Relaxed structures: I41/amd TiO2(112) on I4/mmm K2HgO2(001)

1 cell of TiO2(112) on 2 of K2HgO2(001), with [11-1] along [1-10]; the film is strained by +1.9% and −0.1% in the plane and −1.1% along its normal. The learned potential PET-MAD placed the film on the substrate, for up to three pairs of terminations. DFT then relaxed up to 6 Å on each side of the interface, with the rest of the substrate held and the rest of the film rigid, and the same atoms of each slab alone.

The interface (6 Hg, 12 K, 44 O and 16 Ti atoms), relaxed in r2SCAN+rVV10:
78
Lattice="3.856 3.856 0 -3.856 3.856 0 0 0 53.76" pbc="T T F"
K -1.921 1.931 7.262
K -1.921 5.787 7.262
O -3.848 3.859 7.683
O 0.008 3.859 7.683
Hg -3.852 3.859 9.657
Hg 0.004 3.859 9.657
O -0.005 3.855 11.628
O 3.851 3.855 11.628
K -1.928 1.928 12.013
K 1.928 1.928 12.013
K 0 0 14.253
K 0 3.856 14.253
O -1.928 1.928 14.644
O 1.928 1.928 14.644
Hg -1.928 1.928 16.63
Hg 1.928 1.928 16.63
O -1.928 1.928 18.616
O 1.928 1.928 18.616
K 0 0 19.007
K 0 3.856 19.007
K -1.928 1.928 21.247
K 1.928 1.928 21.247
O 0.001 3.855 21.629
O 3.854 3.857 21.633
Hg 0.01 3.826 23.6
Hg 3.837 3.853 23.604
O 0.014 3.808 25.555
O 3.832 3.844 25.559
K -1.905 5.731 26.084
K 1.901 5.783 26.075
O -2.071 4.439 28.493
O 0.653 5.57 28.492
Ti -3.084 3.316 29.505
Ti -0.468 4.555 29.504
O -1.649 3.047 30.494
O -0.734 5.987 30.498
O -0.218 0.703 30.686
O 0.777 3.565 30.686
Ti -0.348 2.378 31.76
Ti 2.451 3.434 31.761
O 1.263 2.13 32.694
O 2.205 5.045 32.695
O -1.109 3.591 33.077
O -0.191 6.534 33.082
Ti -2.351 2.401 34.048
Ti -1.381 5.286 34.047
O -2.608 4.068 35.014
O 0.29 5.017 35.004
O -1.166 1.664 35.395
O 1.731 2.617 35.388
Ti 0.504 1.399 36.356
Ti 1.474 4.285 36.355
O 0.247 3.067 37.322
O 3.145 4.016 37.312
O -2.167 4.519 37.703
O 0.73 5.472 37.696
Ti -0.497 4.254 38.664
Ti 0.472 7.14 38.663
O -1.712 3.015 39.619
O -0.754 5.922 39.63
O -0.271 0.615 40.004
O 0.688 3.518 40.011
Ti -0.529 2.283 40.971
Ti 2.358 3.253 40.972
O 1.172 2.012 41.916
O 2.09 4.953 41.921
O -1.225 3.496 42.301
O -0.285 6.414 42.303
Ti -1.445 5.102 43.259
Ti 1.321 6.192 43.26
O -2.686 3.99 44.282
O 0.206 4.952 44.283
O -1.254 1.661 44.521
O 1.733 2.53 44.515
Ti 0.199 1.408 45.506
Ti 1.483 3.98 45.505
O 0.322 3.002 46.494
O 3.079 4.098 46.491

The strained slab of I41/amd TiO2(112) alone (32 O and 16 Ti atoms), relaxed in r2SCAN+rVV10:
48
Lattice="3.856 3.856 0 -3.856 3.856 0 0 0 32" pbc="T T F"
O -2.072 4.448 7.011
O 0.665 5.565 7.008
Ti -3.07 3.301 7.989
Ti -0.477 4.564 7.989
O -1.637 3.04 8.999
O -0.733 5.994 9.005
O -0.203 0.705 9.205
O 0.785 3.575 9.205
Ti -0.343 2.367 10.243
Ti 2.445 3.434 10.244
O 1.265 2.133 11.203
O 2.213 5.042 11.204
O -1.108 3.591 11.584
O -0.188 6.53 11.591
Ti -2.348 2.399 12.54
Ti -1.378 5.285 12.539
O -2.605 4.067 13.506
O 0.293 5.015 13.496
O -1.163 1.662 13.887
O 1.734 2.616 13.88
Ti 0.507 1.398 14.848
Ti 1.476 4.283 14.847
O 0.25 3.066 15.814
O 3.148 4.014 15.804
O -2.164 4.517 16.195
O 0.733 5.471 16.188
Ti -0.494 4.253 17.156
Ti 0.475 7.138 17.155
O -1.709 3.013 18.112
O -0.751 5.921 18.122
O -0.268 0.614 18.496
O 0.691 3.516 18.503
Ti -0.526 2.281 19.463
Ti 2.361 3.252 19.464
O 1.175 2.01 20.407
O 2.093 4.952 20.413
O -1.222 3.495 20.793
O -0.282 6.412 20.795
Ti -1.442 5.1 21.751
Ti 1.324 6.191 21.752
O -2.683 3.988 22.775
O 0.209 4.95 22.775
O -1.251 1.659 23.013
O 1.736 2.529 23.008
Ti 0.202 1.406 23.998
Ti 1.486 3.978 23.997
O 0.325 3 24.986
O 3.082 4.097 24.983
